Relaxed surfaces of KNbTe2 (P63/mmc)

Miller indices refer to the conventional cell with roughly a = 3.8 Å, c = 17.6 Å. A slab's termination, or an adsorbate's site, needn't be the most stable one. Unless it was free, the lattice is the bulk crystal's, which may come from another functional.

A (10-13) slab (8 K, 8 Nb and 16 Te atoms), relaxed in r2SCAN+rVV10 with the first 10 atoms held:
32
Lattice="3.8577 0 0 1.9289 20.017 0 0 0 26.8867" pbc="T T F"
Te 3.858 18.358 11.488
K 3.858 14.999 12.118
Te 3.858 11.64 12.748
Te 1.929 1.352 13.23
Nb 1.929 19.306 13.323
K 3.858 4.154 13.564
Nb 3.858 9.019 13.805
Te 1.929 6.955 13.898
Te 1.929 16.685 14.38
K 1.929 13.326 15.01
K 3.858 8.129 7.751
Te 1.929 10.687 8.358
K 3.858 16.993 8.422
Te 1.929 19.879 8.603
Te 1.929 14.196 9.567
Nb 3.858 12.079 9.824
Te 3.858 2.967 10.244
Nb 1.929 0.894 10.419
K 1.929 5.564 10.651
Te 3.858 8.257 11.052
Nb 1.929 10.305 11.17
Te 1.929 10.037 15.595
Nb 3.858 18.115 15.877
Te 3.858 0.138 16.01
Nb 1.929 7.462 16.664
Te 3.858 5.357 16.821
Nb 1.929 16.347 17.307
K 1.929 2.636 17.451
Te 3.858 14.234 17.618
Te 3.858 8.485 18.471
K 1.929 11.394 18.716
Te 3.858 17.872 18.655

A (10-12) slab (16 K, 16 Nb and 32 Te atoms), relaxed in r2SCAN+rVV10 with the first 28 atoms held:
64
Lattice="7.7154 0 0 0 18.5708 0 0 0 27.2023" pbc="T T F"
Nb 1.929 11.724 11.523
Nb 5.787 11.724 11.523
Te 0 9.701 11.936
Te 3.858 9.701 11.936
K 1.929 6.881 12.043
K 5.787 6.881 12.043
K 0 16.167 12.043
K 3.858 16.167 12.043
Te 0 4.062 12.149
Te 3.858 4.062 12.149
Nb 1.929 2.038 12.562
Nb 5.787 2.038 12.562
Te 0 12.947 13.188
Te 3.858 12.947 13.188
Te 1.929 18.185 14.014
Te 5.787 18.185 14.014
Nb 0 10.522 14.64
Nb 3.858 10.522 14.64
Te 1.929 8.498 15.053
Te 5.787 8.498 15.053
K 0 5.679 15.16
K 3.858 5.679 15.16
K 1.929 14.965 15.16
K 5.787 14.965 15.16
Te 1.929 2.86 15.266
Te 5.787 2.86 15.266
Nb 0 0.836 15.679
Nb 3.858 0.836 15.679
Te 1.927 1.943 7.838
Te 5.787 1.942 7.843
K 3.861 17.681 7.99
K 7.708 17.677 7.996
K 3.916 8.088 8.533
K 7.652 8.098 8.564
Te 1.93 10.877 8.74
Te 5.786 11.244 8.74
Te 1.928 5.28 9.019
Te 5.785 5.26 9.021
Te 1.929 15.089 9.198
Nb 0.006 3.197 9.487
Nb 3.85 3.198 9.49
Nb 0.31 12.856 9.732
Nb 3.549 12.857 9.733
Te 5.787 14.499 10.095
Te 3.859 0.793 10.927
Te 7.713 0.787 10.933
Te 1.927 11.768 16.275
Te 5.788 11.774 16.269
Te 0 16.633 17.107
Nb 2.238 18.275 17.47
Nb 5.477 18.275 17.47
Nb 1.936 9.362 17.712
Nb 5.781 9.363 17.716
Te 3.857 16.042 18.004
Te 0.002 7.301 18.181
Te 3.858 7.28 18.184
Te 0 1.317 18.462
Te 3.856 1.684 18.462
K 5.85 4.463 18.638
K 1.87 4.473 18.67
K 1.925 13.451 19.213
K 5.794 13.454 19.206
Te 0 10.619 19.359
Te 3.86 10.617 19.364
